Relaxed structures from a DFT study of an adlayer of CH3C on Al/Co-terminated CoAl(110)

They can include metastable forms and reference structures, such as a clean host or a free molecule. Learned potentials proposed many of the starting structures, and made any amorphous part.

A slab (Al32C8Co32H12), relaxed in rev-vdW-DF2 with the first 32 atoms held:
84
Lattice="9.8332 0 0 -3.2777 9.2708 0 0 0 22.5" pbc="T T F"
Al 0 0 6
Co 2.458 0 6
Al 4.917 0 6
Co 7.375 0 6
Co -0.819 2.318 6
Al 1.639 2.318 6
Co 4.097 2.318 6
Al 6.555 2.318 6
Al -1.639 4.635 6
Co 0.819 4.635 6
Al 3.278 4.635 6
Co 5.736 4.635 6
Co -2.458 6.953 6
Al 0 6.953 6
Co 2.458 6.953 6
Al 4.917 6.953 6
Co 0.819 1.159 8.007
Al 3.278 1.159 8.007
Co 5.736 1.159 8.007
Al 8.194 1.159 8.007
Al 0 3.477 8.007
Co 2.458 3.477 8.007
Al 4.917 3.477 8.007
Co 7.375 3.477 8.007
Co -0.819 5.794 8.007
Al 1.639 5.794 8.007
Co 4.097 5.794 8.007
Al 6.555 5.794 8.007
Al -1.639 8.112 8.007
Co 0.819 8.112 8.007
Al 3.278 8.112 8.007
Co 5.736 8.112 8.007
Al 0 0 9.984
Co 2.458 0 10.033
Al 4.917 0 9.984
Co 7.375 0 10.029
Co -0.819 2.318 10.029
Al 1.639 2.318 10.008
Co 4.097 2.318 10.033
Al 6.556 2.318 10.008
Al -1.639 4.635 9.984
Co 0.819 4.635 10.029
Al 3.278 4.635 9.984
Co 5.736 4.635 10.033
Co -2.458 6.953 10.033
Al 0 6.953 10.008
Co 2.458 6.953 10.029
Al 4.917 6.953 10.008
Co 0.74 1.047 12.028
Co 5.657 1.046 12.028
Co 2.538 3.59 12.03
Co 7.456 3.59 12.03
Co -0.898 5.682 12.028
Co 4.018 5.682 12.028
Co 0.9 8.225 12.03
Co 5.816 8.226 12.03
Al 3.188 1.222 12.109
Al 8.104 1.222 12.104
Al 0.091 3.412 12.104
Al 5.006 3.413 12.109
Al 1.548 5.858 12.104
Al 6.466 5.857 12.109
Al -1.549 8.049 12.109
Al 3.368 8.048 12.104
C 9.829 0.005 13.325
C -1.631 4.632 13.325
C 3.274 4.64 13.325
C 1.645 9.268 13.325
C 9.806 0.02 14.819
C -1.609 4.615 14.819
C 3.253 4.654 14.819
C 1.667 9.252 14.819
H 0.928 0.381 15.237
H 9.02 0.716 15.166
H 4.966 1.002 15.237
H 3.023 3.661 15.24
H -0.69 4.105 15.164
H 7.365 4.068 15.241
H 4.209 5.014 15.236
H 2.467 5.351 15.167
H -1.586 5.636 15.237
H 6.299 8.297 15.24
H 0.807 8.704 15.24
H 2.586 8.742 15.165

A slab (Al32C10Co32H15), relaxed in rev-vdW-DF2 with the first 32 atoms held:
89
Lattice="9.8332 0 0 -3.2777 9.2708 0 0 0 22.5" pbc="T T F"
Al 0 0 6
Co 2.458 0 6
Al 4.917 0 6
Co 7.375 0 6
Co -0.819 2.318 6
Al 1.639 2.318 6
Co 4.097 2.318 6
Al 6.555 2.318 6
Al -1.639 4.635 6
Co 0.819 4.635 6
Al 3.278 4.635 6
Co 5.736 4.635 6
Co -2.458 6.953 6
Al 0 6.953 6
Co 2.458 6.953 6
Al 4.917 6.953 6
Co 0.819 1.159 8.007
Al 3.278 1.159 8.007
Co 5.736 1.159 8.007
Al 8.194 1.159 8.007
Al 0 3.477 8.007
Co 2.458 3.477 8.007
Al 4.917 3.477 8.007
Co 7.375 3.477 8.007
Co -0.819 5.794 8.007
Al 1.639 5.794 8.007
Co 4.097 5.794 8.007
Al 6.555 5.794 8.007
Al -1.639 8.112 8.007
Co 0.819 8.112 8.007
Al 3.278 8.112 8.007
Co 5.736 8.112 8.007
Al 0.009 0.012 10.002
Al 1.639 2.318 9.957
Co 4.106 2.305 10.014
Al 6.555 2.317 10.008
Co 9.004 2.331 10.014
Co 0.804 4.639 10.015
Al 3.271 4.626 10.01
Al 8.18 4.646 9.982
Al 0 6.952 10.008
Al 4.917 6.953 10.007
Co -0.804 9.266 10.014
Al 1.654 9.261 9.981
Co 5.718 4.645 10.057
Co 2.474 6.939 10.056
Co 7.359 6.966 10.057
Co 4.116 9.261 10.055
Co 5.684 1.021 12.032
Co 0.818 1.155 11.978
Co 2.461 3.478 11.978
Co 7.426 3.61 12.029
Co -0.932 5.699 12.034
Co 0.927 8.204 12.027
Al 3.228 1.192 12.09
Al 8.132 1.266 12.096
Al 0.05 3.44 12.095
Al 4.982 3.367 12.096
Al 1.516 5.817 12.098
Al 6.431 5.88 12.109
Al 3.394 8.027 12.101
Al -1.516 8.087 12.096
Co 3.932 5.557 12.203
Co 5.902 8.345 12.174
C 4.91 6.965 13.151
C 8.159 4.655 13.329
C 1.668 9.244 13.327
C 0.151 0.195 13.351
C 3.144 4.403 13.361
C 4.913 7.021 14.675
C 0.288 0.375 14.827
C 3.02 4.184 14.834
C 8.189 4.63 14.824
C 1.644 9.258 14.822
H 4.659 8.028 15.045
H 0.99 1.187 15.078
H 2.477 3.253 15.066
H 4.203 6.321 15.133
H 5.911 6.787 15.089
H 3.966 0.424 15.169
H 5.738 0.595 15.248
H -0.847 3.941 15.161
H 7.241 4.254 15.246
H 1.697 8.238 15.238
H 9.142 0.62 15.278
H 4.013 4.138 15.315
H 2.471 5.022 15.303
H -1.424 5.622 15.253
H -2.642 8.717 15.313

A slab (Al32C10Co32H15), relaxed in rev-vdW-DF2 with the first 32 atoms held:
89
Lattice="9.8332 0 0 -3.2777 9.2708 0 0 0 22.5" pbc="T T F"
Al 0 0 6
Co 2.458 0 6
Al 4.917 0 6
Co 7.375 0 6
Co -0.819 2.318 6
Al 1.639 2.318 6
Co 4.097 2.318 6
Al 6.555 2.318 6
Al -1.639 4.635 6
Co 0.819 4.635 6
Al 3.278 4.635 6
Co 5.736 4.635 6
Co -2.458 6.953 6
Al 0 6.953 6
Co 2.458 6.953 6
Al 4.917 6.953 6
Co 0.819 1.159 8.007
Al 3.278 1.159 8.007
Co 5.736 1.159 8.007
Al 8.194 1.159 8.007
Al 0 3.477 8.007
Co 2.458 3.477 8.007
Al 4.917 3.477 8.007
Co 7.375 3.477 8.007
Co -0.819 5.794 8.007
Al 1.639 5.794 8.007
Co 4.097 5.794 8.007
Al 6.555 5.794 8.007
Al -1.639 8.112 8.007
Co 0.819 8.112 8.007
Al 3.278 8.112 8.007
Co 5.736 8.112 8.007
Al -0.001 0 10.008
Al 4.916 0 10.007
Co -0.804 2.313 10.014
Al 1.654 2.308 9.982
Al 6.564 2.33 10.003
Al -1.639 4.635 9.957
Co 0.828 4.623 10.015
Al 3.277 4.635 10.008
Co 5.726 4.648 10.014
Al -0.007 6.944 10.009
Al 4.902 6.964 9.981
Co 7.36 6.958 10.014
Co 7.359 0.014 10.055
Co 4.115 2.307 10.057
Co 2.439 6.963 10.056
Co -0.804 9.258 10.057
Co 0.928 1.253 12.029
Co 2.406 3.339 12.033
Co 7.371 3.474 11.978
Co -0.819 5.797 11.978
Co 4.148 5.926 12.027
Co 5.624 8.017 12.032
Al 3.401 1.07 12.111
Al 8.316 1.136 12.096
Al -0.052 3.512 12.095
Al 4.852 3.584 12.096
Al 1.701 5.686 12.098
Al 6.603 5.759 12.09
Al -1.764 8.138 12.096
Al 3.159 8.193 12.1
Co 5.9 1.394 12.175
Co 0.651 7.878 12.202
C 1.654 9.267 13.151
C 1.669 2.292 13.33
C 4.882 6.973 13.327
C 6.686 2.528 13.351
C -0.179 6.754 13.361
C 4.99 0.01 14.675
C 1.636 2.314 14.824
C 6.807 2.72 14.828
C -0.346 6.568 14.834
C 4.903 6.955 14.822
H 6.022 0.138 15.042
H 4.408 0.85 15.097
H 7.325 3.66 15.078
H -1.057 5.759 15.067
H 1.322 8.361 15.128
H 1.592 1.296 15.248
H 0.725 2.843 15.161
H 5.641 6.208 15.169
H 3.926 6.656 15.239
H 5.194 7.931 15.247
H 7.378 1.887 15.277
H 5.815 2.723 15.314
H 2.502 2.848 15.252
H 0.622 6.311 15.301
H -0.702 7.497 15.316

A slab (Al32C10Co32H15), relaxed in rev-vdW-DF2 with the first 32 atoms held:
89
Lattice="9.8332 0 0 -3.2777 9.2708 0 0 0 22.5" pbc="T T F"
Al 0 0 6
Co 2.458 0 6
Al 4.917 0 6
Co 7.375 0 6
Co -0.819 2.318 6
Al 1.639 2.318 6
Co 4.097 2.318 6
Al 6.555 2.318 6
Al -1.639 4.635 6
Co 0.819 4.635 6
Al 3.278 4.635 6
Co 5.736 4.635 6
Co -2.458 6.953 6
Al 0 6.953 6
Co 2.458 6.953 6
Al 4.917 6.953 6
Co 0.819 1.159 8.007
Al 3.278 1.159 8.007
Co 5.736 1.159 8.007
Al 8.194 1.159 8.007
Al 0 3.477 8.007
Co 2.458 3.477 8.007
Al 4.917 3.477 8.007
Co 7.375 3.477 8.007
Co -0.819 5.794 8.007
Al 1.639 5.794 8.007
Co 4.097 5.794 8.007
Al 6.555 5.794 8.007
Al -1.639 8.112 8.007
Co 0.819 8.112 8.007
Al 3.278 8.112 8.007
Co 5.736 8.112 8.007
Al 0.007 0.009 10.01
Al 1.639 2.318 9.957
Co 4.107 2.305 10.014
Al 6.556 2.318 10.008
Co 9.005 2.33 10.015
Co 0.804 4.64 10.014
Al 3.269 4.623 10.002
Al 8.18 4.646 9.982
Al 0.001 6.954 10.008
Al 4.917 6.953 10.007
Co -0.805 9.267 10.015
Al 1.653 9.26 9.982
Co 5.718 4.646 10.056
Co 2.474 6.939 10.056
Co 7.36 6.967 10.057
Co 4.115 9.261 10.057
Co 5.685 1.026 12.028
Co 0.818 1.157 11.978
Co 2.461 3.48 11.978
Co 7.427 3.614 12.033
Co -0.927 5.702 12.028
Co 0.932 8.207 12.033
Al 3.229 1.194 12.093
Al 8.131 1.268 12.097
Al 0.05 3.442 12.092
Al 4.98 3.369 12.096
Al 1.517 5.818 12.096
Al 6.436 5.881 12.105
Al 3.399 8.028 12.105
Al -1.515 8.088 12.098
Co 3.933 5.561 12.173
Co 5.903 8.348 12.205
C 4.913 6.947 13.151
C 8.167 4.661 13.328
C 1.676 9.25 13.328
C 0.153 0.22 13.362
C 3.135 4.435 13.35
C 4.881 6.904 14.675
C 4.929 -0.001 14.823
C 0.298 0.429 14.834
C 3.004 4.249 14.826
C -1.637 4.644 14.823
H 0.919 1.31 15.064
H 2.39 3.369 15.077
H 5.294 5.955 15.062
H 3.848 6.964 15.061
H 5.448 7.717 15.144
H 5.895 0.332 15.242
H 4.165 0.721 15.166
H -0.694 4.178 15.165
H -1.658 5.665 15.242
H 1.392 8.286 15.249
H 9.143 0.573 15.308
H 3.996 4.128 15.297
H 7.365 4.059 15.251
H 2.541 5.138 15.293
H -2.516 8.817 15.312

A slab (Al32C10Co32H15), relaxed in rev-vdW-DF2 with the first 32 atoms held:
89
Lattice="9.8332 0 0 -3.2777 9.2708 0 0 0 22.5" pbc="T T F"
Al 0 0 6
Co 2.458 0 6
Al 4.917 0 6
Co 7.375 0 6
Co -0.819 2.318 6
Al 1.639 2.318 6
Co 4.097 2.318 6
Al 6.555 2.318 6
Al -1.639 4.635 6
Co 0.819 4.635 6
Al 3.278 4.635 6
Co 5.736 4.635 6
Co -2.458 6.953 6
Al 0 6.953 6
Co 2.458 6.953 6
Al 4.917 6.953 6
Co 0.819 1.159 8.007
Al 3.278 1.159 8.007
Co 5.736 1.159 8.007
Al 8.194 1.159 8.007
Al 0 3.477 8.007
Co 2.458 3.477 8.007
Al 4.917 3.477 8.007
Co 7.375 3.477 8.007
Co -0.819 5.794 8.007
Al 1.639 5.794 8.007
Co 4.097 5.794 8.007
Al 6.555 5.794 8.007
Al -1.639 8.112 8.007
Co 0.819 8.112 8.007
Al 3.278 8.112 8.007
Co 5.736 8.112 8.007
Al 4.902 0.01 10.01
Al 1.639 2.318 10.021
Al 6.554 2.316 9.983
Al -1.624 4.625 10.006
Al 3.288 4.647 9.993
Co 5.756 4.639 10.015
Co 7.378 6.933 10.015
Al 0.001 6.955 9.983
Co 2.456 6.974 10.017
Al 4.917 6.953 9.957
Co 4.077 9.267 10.017
Al 6.548 9.258 9.993
Co 2.445 0.018 10.057
Co -0.799 2.307 10.054
Co 4.075 2.324 10.057
Co 0.836 4.62 10.054
Co 5.769 1.251 12.035
Co 7.343 3.376 12.026
Co 4.113 5.805 11.977
Co -0.735 5.858 12.025
Co 0.744 8.05 12.035
Co 5.731 8.093 11.977
Al 8.161 1.111 12.074
Al 3.254 1.176 12.132
Al 0.011 3.469 12.107
Al 4.957 3.513 12.074
Al 1.673 5.841 12.075
Al 6.592 5.769 12.111
Al -1.66 8.062 12.075
Al 3.255 8.128 12.117
Co 0.693 0.975 12.18
Co 2.59 3.657 12.18
C 1.606 2.341 13.162
C 6.571 2.309 13.307
C 3.427 4.81 13.331
C 0.012 6.942 13.307
C 6.439 9.074 13.331
C 1.538 2.39 14.68
C 6.583 2.312 14.806
C 3.58 4.998 14.809
C 0.013 6.932 14.806
C 6.311 8.867 14.809
H 4.419 5.673 15.046
H 5.939 7.858 15.046
H 2.368 1.812 15.132
H 0.604 1.964 15.072
H 1.616 3.415 15.07
H 8.868 0.319 15.234
H 6.338 1.32 15.224
H 7.557 2.645 15.203
H 5.829 3.024 15.185
H 2.665 5.452 15.233
H 0.065 5.903 15.203
H -0.93 7.365 15.185
H 0.842 7.527 15.225
H 3.734 4.041 15.336
H -2.565 9.028 15.335

A slab (Al32C12Co32H18), relaxed in rev-vdW-DF2 with the first 32 atoms held:
94
Lattice="9.8332 0 0 -3.2777 9.2708 0 0 0 22.5" pbc="T T F"
Al 0 0 6
Co 2.458 0 6
Al 4.917 0 6
Co 7.375 0 6
Co -0.819 2.318 6
Al 1.639 2.318 6
Co 4.097 2.318 6
Al 6.555 2.318 6
Al -1.639 4.635 6
Co 0.819 4.635 6
Al 3.278 4.635 6
Co 5.736 4.635 6
Co -2.458 6.953 6
Al 0 6.953 6
Co 2.458 6.953 6
Al 4.917 6.953 6
Co 0.819 1.159 8.007
Al 3.278 1.159 8.007
Co 5.736 1.159 8.007
Al 8.194 1.159 8.007
Al 0 3.477 8.007
Co 2.458 3.477 8.007
Al 4.917 3.477 8.007
Co 7.375 3.477 8.007
Co -0.819 5.794 8.007
Al 1.639 5.794 8.007
Co 4.097 5.794 8.007
Al 6.555 5.794 8.007
Al -1.639 8.112 8.007
Co 0.819 8.112 8.007
Al 3.278 8.112 8.007
Co 5.736 8.112 8.007
Al -0.001 0.001 9.96
Al 4.917 0.001 10.005
Co 7.35 0.027 10.036
Co -0.819 2.317 10.001
Al 1.646 2.299 10.006
Al 6.549 2.338 10.003
Al -1.638 4.634 9.96
Co 0.844 4.609 10.036
Al 3.278 4.634 10.005
Co 5.71 4.658 10.039
Al 0.007 6.935 10.003
Co -2.458 6.953 9.999
Al 4.91 6.973 10.001
Co -0.794 9.248 10.039
Co 4.097 2.317 10.086
Co 2.458 6.953 10.08
Co 0.854 1.147 11.98
Co 7.34 3.487 11.98
Co -0.789 5.783 11.978
Co 5.705 8.121 11.979
Al 3.382 1.021 12.106
Al 8.275 1.16 12.09
Al -0.08 3.473 12.09
Al 4.812 3.612 12.107
Al 1.72 5.667 12.086
Al 6.636 5.793 12.075
Al -1.719 8.111 12.076
Al 3.197 8.237 12.087
Co 5.861 1.418 12.183
Co 2.334 3.215 12.194
Co 4.228 6.045 12.183
Co 0.69 7.858 12.193
C 3.251 4.654 13.153
C 1.667 9.254 13.153
C 1.58 2.05 13.362
C 6.619 2.573 13.358
C -0.137 6.739 13.359
C 5.054 7.156 13.356
C 3.187 4.714 14.676
C 1.744 9.225 14.676
C 1.456 1.846 14.838
C 6.745 2.765 14.836
C -0.323 6.578 14.834
C 5.241 7.301 14.833
H 6.008 0.278 15.044
H 4.281 0.635 15.138
H 1.099 0.832 15.082
H 7.11 3.774 15.086
H 2.287 4.226 15.077
H 4.056 4.214 15.145
H 3.187 5.75 15.05
H -1.066 5.798 15.07
H 5.984 8.078 15.076
H 1.555 8.225 15.091
H 7.476 2.04 15.242
H 0.721 2.562 15.25
H 0.629 6.292 15.318
H 5.563 6.348 15.29
H -0.646 7.526 15.301
H 4.289 7.581 15.319
H 2.409 2.024 15.367
H 5.793 2.587 15.364

A slab (Al32C12Co32H18), relaxed in rev-vdW-DF2 with the first 32 atoms held:
94
Lattice="9.8332 0 0 -3.2777 9.2708 0 0 0 22.5" pbc="T T F"
Al 0 0 6
Co 2.458 0 6
Al 4.917 0 6
Co 7.375 0 6
Co -0.819 2.318 6
Al 1.639 2.318 6
Co 4.097 2.318 6
Al 6.555 2.318 6
Al -1.639 4.635 6
Co 0.819 4.635 6
Al 3.278 4.635 6
Co 5.736 4.635 6
Co -2.458 6.953 6
Al 0 6.953 6
Co 2.458 6.953 6
Al 4.917 6.953 6
Co 0.819 1.159 8.007
Al 3.278 1.159 8.007
Co 5.736 1.159 8.007
Al 8.194 1.159 8.007
Al 0 3.477 8.007
Co 2.458 3.477 8.007
Al 4.917 3.477 8.007
Co 7.375 3.477 8.007
Co -0.819 5.794 8.007
Al 1.639 5.794 8.007
Co 4.097 5.794 8.007
Al 6.555 5.794 8.007
Al -1.639 8.112 8.007
Co 0.819 8.112 8.007
Al 3.278 8.112 8.007
Co 5.736 8.112 8.007
Al 0 0 10.005
Al 4.916 -0.001 10.005
Co -0.786 2.303 10.036
Al 1.66 2.319 10.002
Co 4.128 2.301 10.039
Al 6.576 2.318 10.001
Al -1.638 4.635 9.96
Co 0.819 4.636 10
Al 3.276 4.635 9.96
Co 5.736 4.636 9.999
Al -0.02 6.954 10.006
Co 2.425 6.968 10.036
Al 4.897 6.954 10.004
Co 7.344 6.969 10.039
Co 2.458 0 10.086
Co 7.375 0 10.081
Co 2.48 3.447 11.98
Co 7.394 3.449 11.979
Co -0.842 5.822 11.98
Co 4.077 5.819 11.978
Al 3.44 1.106 12.107
Al 8.34 1.123 12.089
Al -0.025 3.552 12.088
Al 4.889 3.551 12.076
Al 1.663 5.717 12.089
Al 6.581 5.718 12.077
Al 3.13 8.146 12.087
Al -1.803 8.163 12.105
Co 1.022 1.363 12.18
Co 5.929 1.365 12.181
Co 0.614 7.907 12.197
Co 5.539 7.905 12.197
C 9.813 0.019 13.153
C 1.665 9.253 13.153
C 1.853 2.465 13.357
C 6.705 2.51 13.355
C -0.229 6.802 13.363
C 4.755 6.753 13.36
C 9.775 0.083 14.677
C 1.746 9.22 14.676
C 1.985 2.652 14.834
C 6.782 2.732 14.832
C 4.659 6.522 14.835
C -0.377 6.611 14.838
H 6.015 0.257 15.043
H -0.142 1.119 15.041
H 4.294 0.639 15.142
H 2.803 3.347 15.086
H 7.284 3.683 15.077
H 4.149 5.574 15.068
H -1.204 5.924 15.08
H 1.544 8.221 15.088
H 5.659 8.79 15.108
H -2.411 8.945 15.126
H 1.05 3.081 15.24
H 0.55 6.169 15.25
H 7.345 1.917 15.321
H 5.775 2.737 15.286
H 5.662 6.506 15.3
H 4.093 7.337 15.322
H 2.152 1.697 15.362
H -0.541 7.565 15.369

A slab (Al32C12Co32H18), relaxed in rev-vdW-DF2 with the first 32 atoms held:
94
Lattice="9.8332 0 0 -3.2777 9.2708 0 0 0 22.5" pbc="T T F"
Al 0 0 6
Co 2.458 0 6
Al 4.917 0 6
Co 7.375 0 6
Co -0.819 2.318 6
Al 1.639 2.318 6
Co 4.097 2.318 6
Al 6.555 2.318 6
Al -1.639 4.635 6
Co 0.819 4.635 6
Al 3.278 4.635 6
Co 5.736 4.635 6
Co -2.458 6.953 6
Al 0 6.953 6
Co 2.458 6.953 6
Al 4.917 6.953 6
Co 0.819 1.159 8.007
Al 3.278 1.159 8.007
Co 5.736 1.159 8.007
Al 8.194 1.159 8.007
Al 0 3.477 8.007
Co 2.458 3.477 8.007
Al 4.917 3.477 8.007
Co 7.375 3.477 8.007
Co -0.819 5.794 8.007
Al 1.639 5.794 8.007
Co 4.097 5.794 8.007
Al 6.555 5.794 8.007
Al -1.639 8.112 8.007
Co 0.819 8.112 8.007
Al 3.278 8.112 8.007
Co 5.736 8.112 8.007
Al 0.02 -0.001 10.006
Co -0.819 2.317 10
Al 1.638 2.318 9.96
Co 4.098 2.317 9.999
Al 6.557 2.318 9.96
Al 3.257 4.635 10.001
Al 8.173 4.635 10.002
Co 0.786 4.65 10.036
Co 5.706 4.652 10.039
Al 0 6.953 10.005
Al 4.917 6.954 10.005
Co -0.789 9.255 10.039
Al 1.658 9.27 10.004
Co 4.13 9.257 10.036
Co -2.458 6.953 10.086
Co 2.459 6.953 10.081
Co 0.842 1.131 11.98
Co 5.757 1.134 11.977
Co 2.439 3.504 11.98
Co 7.354 3.506 11.98
Al 3.253 1.235 12.077
Al 8.171 1.236 12.089
Al 0.026 3.4 12.088
Al 4.944 3.402 12.076
Al 1.493 5.83 12.089
Al 6.394 5.847 12.107
Al -1.475 8.061 12.105
Al 3.426 8.079 12.087
Co -1.021 5.59 12.18
Co 3.905 5.588 12.18
Co 1.017 8.319 12.197
Co 5.942 8.317 12.197
C 0.021 6.934 13.153
C 4.891 6.97 13.153
C 0.231 0.15 13.363
C 5.079 0.2 13.361
C 3.128 4.444 13.355
C 7.981 4.489 13.357
C 0.058 6.869 14.676
C 4.81 7.002 14.676
C 0.381 0.341 14.838
C 5.175 0.431 14.835
C 3.051 4.222 14.832
C 7.849 4.301 14.834
H 0.15 5.832 15.039
H 3.814 6.705 15.041
H 1.208 1.028 15.079
H 5.685 1.38 15.068
H 2.545 3.274 15.078
H 7.032 3.605 15.086
H 5.529 6.301 15.141
H -0.871 7.269 15.126
H 0.891 7.439 15.109
H 5.022 7.997 15.09
H -1.048 3.874 15.24
H 4.173 0.447 15.301
H 9.287 0.782 15.251
H 4.059 4.213 15.285
H 2.493 5.04 15.322
H 2.465 8.888 15.321
H 7.681 5.256 15.362
H -2.732 8.658 15.369

A slab (Al32C12Co32H18), relaxed in rev-vdW-DF2 with the first 32 atoms held:
94
Lattice="9.8332 0 0 -3.2777 9.2708 0 0 0 22.5" pbc="T T F"
Al 0 0 6
Co 2.458 0 6
Al 4.917 0 6
Co 7.375 0 6
Co -0.819 2.318 6
Al 1.639 2.318 6
Co 4.097 2.318 6
Al 6.555 2.318 6
Al -1.639 4.635 6
Co 0.819 4.635 6
Al 3.278 4.635 6
Co 5.736 4.635 6
Co -2.458 6.953 6
Al 0 6.953 6
Co 2.458 6.953 6
Al 4.917 6.953 6
Co 0.819 1.159 8.007
Al 3.278 1.159 8.007
Co 5.736 1.159 8.007
Al 8.194 1.159 8.007
Al 0 3.477 8.007
Co 2.458 3.477 8.007
Al 4.917 3.477 8.007
Co 7.375 3.477 8.007
Co -0.819 5.794 8.007
Al 1.639 5.794 8.007
Co 4.097 5.794 8.007
Al 6.555 5.794 8.007
Al -1.639 8.112 8.007
Co 0.819 8.112 8.007
Al 3.278 8.112 8.007
Co 5.736 8.112 8.007
Al 0 0.001 10.005
Al 4.916 -0.001 10.005
Co -0.786 2.303 10.036
Al 1.66 2.319 10.002
Co 4.128 2.301 10.039
Al 6.576 2.319 10.001
Al -1.638 4.635 9.96
Co 0.819 4.636 10
Al 3.276 4.635 9.96
Co 5.735 4.636 9.999
Al -0.02 6.954 10.007
Co 2.425 6.968 10.036
Al 4.897 6.955 10.005
Co 7.344 6.969 10.039
Co 2.458 0 10.086
Co 7.374 0 10.081
Co 2.479 3.447 11.98
Co 7.394 3.449 11.98
Co -0.843 5.822 11.98
Co 4.076 5.819 11.977
Al 3.438 1.107 12.107
Al 8.34 1.122 12.09
Al -0.026 3.553 12.088
Al 4.889 3.552 12.076
Al 1.662 5.718 12.089
Al 6.58 5.718 12.077
Al 3.129 8.146 12.087
Al -1.803 8.162 12.104
Co 1.02 1.363 12.178
Co 5.928 1.365 12.179
Co 0.613 7.907 12.199
Co 5.537 7.905 12.2
C 9.814 0.019 13.153
C 1.664 9.255 13.153
C 1.848 2.466 13.356
C 6.704 2.509 13.355
C -0.232 6.803 13.363
C 4.75 6.753 13.361
C 9.787 0.084 14.677
C 1.746 9.228 14.676
C 1.976 2.657 14.834
C 6.78 2.731 14.832
C 4.649 6.521 14.835
C -0.384 6.611 14.838
H 6.029 0.226 15.038
H -0.181 1.116 15.038
H 4.327 0.684 15.138
H 2.784 3.364 15.086
H 7.297 3.672 15.079
H 4.122 5.581 15.066
H -1.208 5.918 15.077
H 1.504 8.242 15.097
H 5.708 8.748 15.119
H -2.373 9 15.118
H 1.034 3.072 15.238
H 7.325 1.905 15.325
H 5.771 2.754 15.28
H 0.544 6.175 15.253
H 5.651 6.485 15.3
H 4.098 7.345 15.324
H 2.156 1.705 15.362
H -0.556 7.563 15.369

A slab (Al32C14Co32H21), relaxed in rev-vdW-DF2 with the first 32 atoms held:
99
Lattice="9.8332 0 0 -3.2777 9.2708 0 0 0 22.5" pbc="T T F"
Al 0 0 6
Co 2.458 0 6
Al 4.917 0 6
Co 7.375 0 6
Co -0.819 2.318 6
Al 1.639 2.318 6
Co 4.097 2.318 6
Al 6.555 2.318 6
Al -1.639 4.635 6
Co 0.819 4.635 6
Al 3.278 4.635 6
Co 5.736 4.635 6
Co -2.458 6.953 6
Al 0 6.953 6
Co 2.458 6.953 6
Al 4.917 6.953 6
Co 0.819 1.159 8.007
Al 3.278 1.159 8.007
Co 5.736 1.159 8.007
Al 8.194 1.159 8.007
Al 0 3.477 8.007
Co 2.458 3.477 8.007
Al 4.917 3.477 8.007
Co 7.375 3.477 8.007
Co -0.819 5.794 8.007
Al 1.639 5.794 8.007
Co 4.097 5.794 8.007
Al 6.555 5.794 8.007
Al -1.639 8.112 8.007
Co 0.819 8.112 8.007
Al 3.278 8.112 8.007
Co 5.736 8.112 8.007
Al 4.915 0.004 9.997
Co -0.786 2.3 10.042
Al 1.663 2.325 9.998
Al 6.581 2.306 9.997
Co 0.832 4.626 10.011
Al 3.279 4.638 9.984
Co 5.722 4.639 10.018
Al 8.189 4.638 9.954
Al 4.893 6.943 10.002
Al -0.023 6.959 9.989
Co 7.34 6.967 10.03
Al -3.278 9.27 9.997
Co 2.455 0.005 10.072
Co 4.114 2.319 10.056
Co 2.447 6.966 10.058
Co 4.1 9.263 10.093
Co 7.405 3.44 11.971
Al 5.003 3.481 12.042
Al -0.06 3.581 12.045
Co -0.851 5.839 11.968
Al 1.571 5.783 12.039
Al 3.426 1.113 12.066
Al 8.389 1.08 12.112
Al 6.592 5.721 12.071
Al -1.805 8.162 12.075
Al 3.07 8.185 12.104
Co 5.971 1.339 12.202
Co 1.031 1.421 12.178
Co 2.513 3.546 12.181
Co 3.984 5.761 12.188
Co 0.588 7.932 12.172
Co 5.498 7.871 12.173
C -3.227 9.23 13.133
C 4.875 0.03 13.162
C 6.895 2.397 13.358
C 1.454 2.634 13.415
C 3.651 4.389 13.394
C -0.21 6.81 13.352
C 4.478 7.084 13.414
C -3.061 9.108 14.649
C 4.726 0.081 14.678
C 7.126 2.534 14.83
C -0.322 6.607 14.83
C 1.157 2.85 14.865
C 3.92 4.203 14.854
C 4.232 7.266 14.876
H 1.184 0.244 14.986
H 3.686 0.329 14.967
H 6.737 8.058 14.976
H 0.175 2.44 15.141
H 3.916 3.136 15.131
H 7.833 3.348 15.061
H 1.172 3.917 15.136
H 4.9 4.621 15.136
H -1.024 5.794 15.08
H 9.271 0.368 15.226
H 5.377 0.826 15.155
H 3.275 6.825 15.197
H 4.226 8.331 15.153
H 1.663 8.381 15.152
H 7.518 1.598 15.269
H 0.665 6.345 15.254
H -0.649 7.525 15.346
H 6.183 2.753 15.356
H 1.902 2.341 15.502
H 3.168 4.701 15.49
H 5.028 6.787 15.474
